Relaxed structures: I4/mmm MoSi2(001) on Pm-3m ScF3(110)

9 cells of MoSi2(001) on 4 of ScF3(110), with [130] along [1-12]; the film is strained by +2.9% and −2.9% in the plane and +0.5% along its normal. The learned potential PET-MAD placed the film on the substrate, for up to three pairs of terminations. DFT then relaxed up to 6 Å on each side of the interface, with the rest of the substrate held and the rest of the film rigid, and the same atoms of each slab alone.

The interface (84 F, 27 Mo, 28 Sc and 54 Si atoms), relaxed in r2SCAN+rVV10:
193
Lattice="8.0631 5.7015 0 -8.0631 5.7015 0 0 0 44.8" pbc="T T F"
F 0 0.717 6.633
F -4.032 6.419 6.633
F 0 6.419 6.633
F 4.031 6.419 6.633
Sc 0.005 0.013 8.321
Sc -4.026 5.714 8.321
Sc 0.005 5.714 8.321
Sc 4.037 5.714 8.321
F -6.043 5.467 8.351
F -2.011 5.467 8.351
F 2.02 5.467 8.351
F 6.052 5.467 8.351
F -4.032 4.084 9.553
F -0.001 4.084 9.553
F 4.031 4.084 9.553
F -0.001 9.786 9.553
F 0.001 1.382 9.726
F -4.03 7.084 9.726
F 0.001 7.084 9.726
F 4.033 7.084 9.726
Sc -4.029 2.854 11.113
F -2.013 2.851 11.138
Sc 0.003 2.854 11.113
F 2.018 2.85 11.138
Sc 4.035 2.854 11.113
F -2.013 8.552 11.138
Sc 0.003 8.555 11.113
F 2.018 8.552 11.138
F 0 1.425 12.529
F -4.032 4.276 12.529
F 0 4.276 12.529
F 4.032 4.276 12.529
F -4.032 7.127 12.529
F 0 7.127 12.529
F 4.032 7.127 12.529
F 0 9.978 12.529
Sc 0 0 13.954
F -6.047 5.702 13.954
Sc -4.032 5.702 13.954
F -2.016 5.702 13.954
Sc 0 5.702 13.954
F 2.016 5.702 13.954
Sc 4.032 5.702 13.954
F 6.047 5.702 13.954
F 0 1.425 15.38
F -4.032 4.276 15.38
F 0 4.276 15.38
F 4.032 4.276 15.38
F -4.032 7.127 15.38
F 0 7.127 15.38
F 4.032 7.127 15.38
F 0 9.978 15.38
Sc -4.032 2.851 16.805
F -2.016 2.851 16.805
Sc 0 2.851 16.805
F 2.016 2.851 16.805
Sc 4.032 2.851 16.805
F -2.016 8.552 16.805
Sc 0 8.552 16.805
F 2.016 8.552 16.805
F 0 1.425 18.23
F -4.032 4.276 18.23
F 0 4.276 18.23
F 4.032 4.276 18.23
F -4.032 7.127 18.23
F 0 7.127 18.23
F 4.032 7.127 18.23
F 0 9.978 18.23
Sc 0 0 19.656
F -6.047 5.702 19.656
Sc -4.032 5.702 19.656
F -2.016 5.702 19.656
Sc 0 5.702 19.656
F 2.016 5.702 19.656
Sc 4.032 5.702 19.656
F 6.047 5.702 19.656
F 0 1.425 21.081
F -4.032 4.276 21.081
F 0 4.276 21.081
F 4.032 4.276 21.081
F -4.032 7.127 21.081
F 0 7.127 21.081
F 4.032 7.127 21.081
F 0 9.978 21.081
F -2.013 2.868 22.429
F 2.015 8.535 22.428
F 2.012 2.797 22.491
Sc -4.031 2.851 22.471
Sc -0.003 2.888 22.506
Sc 4.032 2.851 22.505
Sc 0.005 8.516 22.506
F -2.01 8.607 22.491
F -3.974 4.223 23.908
F 3.974 7.186 23.912
F -0.17 1.579 24.009
F 0.034 4.248 23.994
F 3.96 4.218 23.969
F -3.956 7.188 23.971
F -0.03 7.156 23.994
F 0.175 9.824 24.009
F 6.07 5.501 24.981
F -6.067 5.906 24.983
Sc -8.061 5.702 25.151
Sc -4.069 5.679 25.249
F -2.029 5.695 25.155
F 2.033 5.706 25.156
Sc 4.074 5.727 25.248
Sc 0.002 5.702 25.397
F 1.765 2.581 26.317
F -5.1 3.904 26.314
F 5.112 7.505 26.314
F -1.752 8.829 26.317
Si 0.005 0.004 27.834
Si 1.802 2.475 27.947
Si -0.836 4.447 27.873
Si 3.666 5.051 27.865
Si -3.656 6.359 27.864
Si 0.846 6.963 27.873
Si -1.791 8.936 27.947
Si -5.382 3.854 27.987
Si 5.393 7.556 27.986
Mo -0.432 2.202 29.225
Mo 4.037 2.854 29.216
Mo -3.122 4.116 29.207
Mo 1.369 4.754 29.199
Mo -1.359 6.656 29.199
Mo 3.132 7.294 29.207
Mo 0.443 9.208 29.225
Mo 5.847 5.401 29.254
Mo -5.836 6.009 29.253
Si -0.875 4.436 30.442
Si 3.597 5.071 30.449
Si -3.587 6.339 30.449
Si 0.886 6.974 30.442
Si 0.005 0.004 30.47
Si -2.685 1.91 30.512
Si 1.801 2.543 30.503
Si -5.367 3.799 30.512
Si -1.79 8.867 30.503
Si -0.441 2.221 31.796
Si 4.037 2.855 31.794
Si -3.123 4.13 31.793
Si 1.35 4.762 31.79
Si 5.827 5.387 31.805
Si -5.816 6.024 31.805
Si -1.339 6.649 31.79
Si 3.134 7.281 31.793
Si 0.452 9.19 31.796
Mo 0.005 0.004 33.104
Mo -2.682 1.904 33.104
Mo 1.797 2.538 33.104
Mo -5.37 3.805 33.104
Mo -0.89 4.438 33.104
Mo 3.589 5.072 33.104
Mo -3.578 6.339 33.104
Mo 0.901 6.972 33.104
Mo -1.786 8.873 33.104
Si -0.442 2.221 34.378
Si 4.037 2.854 34.378
Si -3.13 4.121 34.378
Si 1.35 4.755 34.378
Si 5.829 5.388 34.378
Si -5.818 6.022 34.378
Si -1.338 6.655 34.378
Si 3.142 7.289 34.378
Si 0.454 9.189 34.378
Si 0.006 0.004 35.683
Si -2.682 1.904 35.683
Si 1.798 2.538 35.683
Si -5.37 3.805 35.683
Si -0.89 4.438 35.683
Si 3.589 5.072 35.683
Si -3.578 6.339 35.683
Si 0.902 6.972 35.683
Si -1.786 8.873 35.683
Mo -0.443 2.221 36.933
Mo 4.036 2.854 36.933
Mo -3.131 4.121 36.933
Mo 1.349 4.755 36.933
Mo 5.828 5.388 36.933
Mo -5.819 6.022 36.933
Mo -1.339 6.655 36.933
Mo 3.14 7.289 36.933
Mo 0.453 9.189 36.933
Si 0.007 0.004 38.182
Si -2.68 1.905 38.182
Si 1.799 2.538 38.182
Si -5.368 3.805 38.182
Si -0.888 4.439 38.182
Si 3.591 5.072 38.182
Si -3.576 6.34 38.182
Si 0.903 6.973 38.182
Si -1.784 8.873 38.182

The strained slab of I4/mmm MoSi2(001) alone (27 Mo and 54 Si atoms), relaxed in r2SCAN+rVV10:
81
Lattice="8.0631 5.7015 0 -8.0631 5.7015 0 0 0 24" pbc="T T F"
Si 0.007 0.013 6.912
Si -2.68 1.913 6.912
Si 1.799 2.547 6.912
Si -5.368 3.814 6.912
Si -0.888 4.447 6.912
Si 3.591 5.081 6.912
Si -3.576 6.348 6.912
Si 0.903 6.981 6.912
Si -1.784 8.882 6.912
Mo -0.44 2.23 8.117
Mo 4.039 2.864 8.117
Mo -3.128 4.13 8.117
Mo 1.351 4.764 8.117
Mo 5.831 5.397 8.117
Mo -5.816 6.031 8.117
Mo -1.336 6.664 8.117
Mo 3.143 7.298 8.117
Mo 0.455 9.199 8.117
Si 0.007 0.013 9.4
Si -2.68 1.913 9.4
Si 1.799 2.547 9.4
Si -5.368 3.814 9.4
Si -0.889 4.447 9.4
Si 3.591 5.081 9.4
Si -3.576 6.348 9.4
Si 0.903 6.981 9.4
Si -1.784 8.882 9.4
Si -0.442 2.229 10.702
Si 4.038 2.863 10.702
Si -3.129 4.13 10.702
Si 1.35 4.763 10.702
Si 5.83 5.397 10.702
Si -5.817 6.03 10.702
Si -1.337 6.664 10.702
Si 3.142 7.297 10.702
Si 0.454 9.198 10.702
Mo 0.006 0.012 12.003
Mo -2.682 1.913 12.003
Mo 1.798 2.546 12.003
Mo -5.369 3.813 12.003
Mo -0.89 4.447 12.003
Mo 3.59 5.08 12.003
Mo -3.577 6.347 12.003
Mo 0.902 6.981 12.003
Mo -1.786 8.881 12.003
Si -0.441 2.229 13.277
Si 4.038 2.862 13.277
Si -3.129 4.13 13.277
Si 1.35 4.763 13.277
Si 5.83 5.396 13.277
Si -5.817 6.03 13.277
Si -1.337 6.664 13.277
Si 3.142 7.297 13.277
Si 0.455 9.197 13.277
Si 0.006 0.012 14.582
Si -2.681 1.912 14.582
Si 1.798 2.546 14.582
Si -5.369 3.813 14.582
Si -0.889 4.446 14.582
Si 3.59 5.08 14.582
Si -3.577 6.347 14.582
Si 0.902 6.98 14.582
Si -1.785 8.881 14.582
Mo -0.443 2.229 15.832
Mo 4.037 2.862 15.832
Mo -3.13 4.13 15.832
Mo 1.349 4.763 15.832
Mo 5.829 5.396 15.832
Mo -5.818 6.03 15.832
Mo -1.338 6.664 15.832
Mo 3.141 7.297 15.832
Mo 0.453 9.197 15.832
Si 0.008 0.013 17.081
Si -2.68 1.913 17.081
Si 1.8 2.547 17.081
Si -5.367 3.814 17.081
Si -0.888 4.447 17.081
Si 3.592 5.081 17.081
Si -3.575 6.348 17.081
Si 0.904 6.981 17.081
Si -1.784 8.882 17.081
